Relaxed surfaces of VWO4 (Pbcn)

Miller indices refer to the conventional cell with roughly a = 4.6 Å, b = 12.0 Å, c = 4.9 Å. A slab's termination, or an adsorbate's site, needn't be the most stable one. Unless it was free, the lattice is the bulk crystal's, which may come from another functional.

A (120) slab (48 O, 12 V and 12 W atoms, net moment 0.7 μB), relaxed in r2SCAN:
72
Lattice="4.8664 0 0 0 14.6035 0 0 0 24.533" pbc="T T F"
O 1.091 1.123 6.735
O 2.195 12.846 7.152
O 0.25 8.863 7.395
V 1.257 3.038 7.533
O 1.769 4.938 7.538
W 1.24 14.255 7.743
O 2.781 9.964 8.049
W 3.559 11.625 8.234
O 4.458 13.644 8.188
V 3.801 8.116 8.276
O 2.842 2.621 8.433
O 4.511 6.362 8.366
O 2.038 7.39 8.936
V 1.162 9.277 9.003
O 0.327 3.792 9.146
W 1.189 5.735 9.06
O 0.323 11.16 9.164
O 2.031 0.191 9.253
O 2.765 12.308 9.879
W 3.649 3.05 9.985
O 4.441 8.594 10.005
O 4.488 1.325 10.121
O 2.797 4.803 10.103
V 3.717 14.082 10.133
O 2.149 9.836 10.794
O 0.445 5.952 10.894
W 1.236 11.592 10.948
O 0.459 13.322 10.921
V 1.187 0.627 11.1
O 2.146 2.407 11.138
W 3.643 8.89 11.721
O 4.573 10.716 11.711
O 4.56 3.521 11.791
V 3.675 5.379 11.847
O 2.826 7.19 11.777
O 2.863 14.513 11.897
O 2.003 11.911 12.636
V 1.191 6.441 12.686
O 0.307 8.299 12.742
O 0.294 1.104 12.822
W 1.224 2.93 12.812
O 2.041 4.63 12.756
O 2.72 9.413 13.396
V 3.68 11.193 13.433
W 3.63 0.228 13.585
O 4.422 5.868 13.639
O 4.407 13.102 13.612
O 2.717 1.984 13.739
O 2.07 7.017 14.43
O 0.378 10.495 14.412
V 1.149 12.341 14.4
O 0.425 3.226 14.528
W 1.218 8.77 14.548
O 2.102 14.115 14.654
O 2.835 11.629 15.28
O 4.543 0.66 15.369
O 4.539 8.028 15.387
V 3.704 2.543 15.53
W 3.678 6.085 15.473
O 2.829 4.43 15.597
O 2.025 9.199 16.1
O 0.355 5.458 16.167
W 1.307 0.195 16.299
V 1.066 3.704 16.257
O 0.409 12.779 16.345
O 2.086 1.856 16.484
W 3.627 12.169 16.79
O 3.097 6.882 16.995
V 3.609 8.783 17
O 4.617 2.957 17.138
O 2.671 13.578 17.381
O 3.775 10.697 17.798

A (130) slab (64 O, 16 V and 16 W atoms), relaxed in r2SCAN:
96
Lattice="4.8664 0 0 0 17.745 0 0 0 26.0972" pbc="T T F"
O 2.144 0.562 7.482
O 0.29 9.434 7.482
O 4.563 6.763 7.684
O 2.736 15.636 7.683
O 0.149 4.242 8.134
O 2.285 13.115 8.135
V 3.758 8.555 8.161
V 3.541 17.427 8.162
O 4.473 1.466 8.535
O 2.826 10.339 8.534
O 2.029 7.584 8.642
O 0.404 16.456 8.643
W 1.009 6.013 8.665
W 1.424 14.886 8.666
W 3.713 3.217 8.975
O 2.584 4.918 8.987
W 3.587 12.09 8.975
O 4.716 13.79 8.986
V 1.278 0.609 9.097
V 1.155 9.481 9.096
O 2.094 2.38 9.665
O 0.34 11.252 9.664
O 4.443 8.58 9.963
O 2.856 17.452 9.964
O 0.335 5.949 10.333
O 2.098 14.822 10.333
O 4.533 3.246 10.669
O 2.768 12.118 10.669
V 3.5 5 10.903
V 3.8 13.873 10.902
O 0.37 0.716 11.043
O 2.064 9.588 11.043
O 2.777 6.814 11.376
O 4.523 15.686 11.376
W 1.256 2.407 11.582
W 1.178 11.28 11.582
O 1.946 4.147 11.746
W 3.578 8.517 11.68
O 0.487 13.02 11.745
W 3.722 17.389 11.68
O 2.801 1.414 12.085
O 4.498 10.287 12.085
V 1.177 5.978 12.191
V 1.256 14.851 12.191
O 0.219 7.722 12.625
O 2.215 16.594 12.625
O 4.364 5.08 12.819
O 2.935 13.952 12.819
O 0.502 2.357 13.278
O 1.931 11.23 13.278
O 2.652 8.588 13.472
O 4.648 17.46 13.472
V 3.689 1.459 13.906
V 3.61 10.331 13.906
O 2.065 6.022 14.012
O 0.368 14.894 14.012
O 2.92 3.29 14.352
W 1.144 7.793 14.417
O 4.379 12.162 14.352
W 1.289 16.665 14.417
W 3.611 5.03 14.515
W 3.689 13.902 14.516
O 2.09 0.623 14.721
O 0.343 9.496 14.721
O 4.497 6.721 15.054
O 2.802 15.594 15.054
V 1.367 2.436 15.195
V 1.067 11.309 15.195
O 0.334 4.191 15.428
O 2.099 13.064 15.428
O 4.531 1.488 15.764
O 2.769 10.36 15.764
O 2.01 7.729 16.134
O 0.423 16.602 16.134
O 2.773 5.057 16.432
O 4.526 13.93 16.433
V 3.588 6.828 17
V 3.711 15.701 17.001
O 2.282 2.519 17.111
W 1.153 4.219 17.122
O 0.15 11.392 17.112
W 1.28 13.092 17.122
W 3.857 1.424 17.432
W 3.442 10.296 17.432
O 4.462 8.725 17.454
O 2.838 17.598 17.455
O 0.393 5.971 17.562
O 2.04 14.843 17.563
V 1.325 7.754 17.935
V 1.108 16.627 17.936
O 4.718 3.195 17.963
O 2.582 12.067 17.963
O 0.303 0.674 18.414
O 2.131 9.546 18.414
O 2.723 6.875 18.615
O 4.577 15.748 18.616

A (140) slab (80 O, 20 V and 20 W atoms, net moment 1.5 μB), relaxed in r2SCAN:
120
Lattice="4.8664 0 0 0 21.3812 0 0 0 29.2213" pbc="T T F"
O 2.893 18.451 7.288
O 4.776 0.74 8.488
O 4.584 5.825 8.502
O 4.67 16.821 8.527
O 0.307 19.552 8.596
W 3.677 18.34 8.788
V 3.797 2.108 9.338
V 1.19 15.932 9.441
W 1.11 21.029 9.413
O 2.104 1.316 9.584
O 2.972 3.949 9.628
O 2.63 9.42 9.638
O 2.766 20.044 9.643
O 2.3 6.812 9.838
O 2.612 14.678 9.842
O 2.254 17.461 9.83
W 3.828 5.668 10.011
V 1.391 3.094 10.395
V 3.581 10.801 10.518
W 1.441 8.339 10.586
O 0.417 10.002 10.75
O 4.299 12.681 10.824
O 4.655 7.328 10.857
O 4.592 18.233 10.929
O 4.582 2.125 11.031
O 0.434 4.787 11.011
O 0.179 15.479 10.976
O 0.44 20.844 11.052
W 3.499 14.376 11.386
V 1.056 11.781 11.573
W 1.182 17.228 11.593
V 3.584 19.829 11.602
O 2.851 5.539 12.119
O 2.913 0.193 12.221
O 2.18 2.938 12.198
O 2.746 10.854 12.202
O 1.976 13.469 12.247
O 2.728 16.03 12.178
O 2.041 18.859 12.197
O 2.06 8.188 12.255
W 3.731 1.853 12.75
W 1.338 4.673 12.841
V 3.76 7.213 12.825
V 1.325 20.583 12.911
O 4.64 3.545 13.306
O 4.459 14.253 13.255
O 0.492 6.266 13.394
O 4.437 8.977 13.421
O 0.276 11.713 13.397
O 0.416 16.93 13.361
O 0.382 0.914 13.513
O 4.488 19.654 13.456
W 3.602 10.627 13.919
V 3.703 15.985 14.013
V 1.16 8.01 14.134
W 1.143 13.453 14.095
O 2.793 1.692 14.499
O 2.66 12.318 14.502
O 2.011 4.348 14.576
O 2.856 7.059 14.646
O 1.977 15.034 14.567
O 2.073 9.715 14.722
O 2.889 17.754 14.654
O 2.206 20.47 14.72
V 3.706 3.396 15.087
W 3.724 19.335 15.127
V 1.164 16.803 15.208
W 1.264 0.78 15.303
O 4.485 10.493 15.708
O 0.429 2.43 15.8
O 4.374 5.141 15.828
O 0.379 13.134 15.765
O 4.591 21.075 15.824
O 0.227 7.862 15.915
O 4.45 15.858 15.861
O 0.407 18.535 15.966
V 3.542 12.205 16.311
V 1.107 4.194 16.397
W 3.529 6.734 16.38
W 1.136 9.554 16.471
O 2.12 0.553 17.02
O 2.806 3.219 16.966
O 2.686 8.469 17.023
O 1.953 11.214 17
O 2.826 13.929 17.024
O 2.139 16.758 17.044
O 2.891 19.319 16.975
O 2.015 5.868 17.102
V 1.282 12.959 17.619
W 3.685 15.56 17.628
V 3.811 21.007 17.648
W 1.367 18.412 17.835
O 4.432 6.62 18.21
O 0.284 9.282 18.19
O 4.426 11.944 18.169
O 4.687 17.309 18.246
O 0.274 14.555 18.292
O 0.212 4.078 18.364
O 0.568 20.107 18.397
O 4.449 1.405 18.472
W 3.426 3.068 18.636
V 1.285 0.606 18.703
V 3.476 8.313 18.826
W 1.038 5.739 19.21
O 2.566 4.595 19.383
O 2.612 15.327 19.391
O 2.254 18.11 19.38
O 2.237 1.986 19.583
O 1.894 7.458 19.593
O 2.762 10.091 19.637
O 2.1 12.744 19.578
W 3.757 11.759 19.808
V 3.677 16.856 19.78
V 1.069 9.299 19.883
W 1.189 14.448 20.433
O 4.56 13.236 20.625
O 0.283 5.581 20.719
O 0.091 10.667 20.733
O 0.196 15.967 20.694
O 1.973 14.337 21.934

A (021) slab (48 O, 12 V and 12 W atoms), relaxed in r2SCAN:
72
Lattice="4.5082 0 0 0 15.0564 0 0 0 25.5594" pbc="T T F"
O 3.156 1.401 7.399
O 3.607 8.929 7.399
V 2.287 7.36 7.732
V 4.475 14.888 7.733
O 0.978 5.813 7.942
O 1.276 13.341 7.942
O 3.34 3.9 8.423
O 3.422 11.427 8.423
W 2.416 2.259 8.816
W 4.346 9.787 8.816
O 1.073 0.901 8.917
O 1.18 8.429 8.917
O 3.301 6.616 9.224
O 3.461 14.144 9.225
W 0.005 5.155 9.301
W 2.249 12.683 9.301
O 1.064 3.462 9.653
O 1.19 10.99 9.652
O 3.403 1.766 10.216
O 3.36 9.295 10.216
V 0.067 0.112 10.567
V 2.188 7.64 10.567
O 1.111 5.951 10.693
O 1.142 13.479 10.692
O 3.425 4.599 11.052
O 3.337 12.127 11.052
V 0.047 2.932 11.433
V 2.207 10.46 11.433
O 1.136 1.275 11.758
O 1.118 8.803 11.758
O 3.335 7.176 12.153
O 3.427 14.704 12.152
W 2.277 5.489 12.319
W 4.486 13.017 12.319
O 1.128 3.994 12.641
O 1.126 11.523 12.641
O 3.38 2.297 12.918
O 3.382 9.825 12.918
W 2.232 0.802 13.241
W 0.023 8.331 13.241
O 1.081 6.644 13.407
O 1.173 14.172 13.407
O 3.372 5.017 13.801
O 3.39 12.545 13.801
V 4.461 3.36 14.126
V 2.301 10.888 14.126
O 1.083 1.692 14.508
O 1.172 9.221 14.507
O 3.397 0.34 14.867
O 3.366 7.869 14.867
V 4.442 6.179 14.992
V 2.321 13.708 14.992
O 1.106 4.525 15.343
O 1.149 12.053 15.343
O 3.444 2.829 15.907
O 3.319 10.358 15.907
W 4.503 1.137 16.258
O 1.047 7.204 16.335
W 2.259 8.665 16.259
O 1.207 14.732 16.335
O 3.435 5.39 16.643
O 3.328 12.919 16.643
W 2.092 4.032 16.743
W 0.162 11.561 16.743
O 1.168 2.392 17.137
O 1.087 9.92 17.137
O 3.53 0.479 17.617
O 3.233 8.007 17.618
V 0.034 6.46 17.827
V 2.221 13.988 17.827
O 1.353 4.89 18.16
O 0.902 12.419 18.161
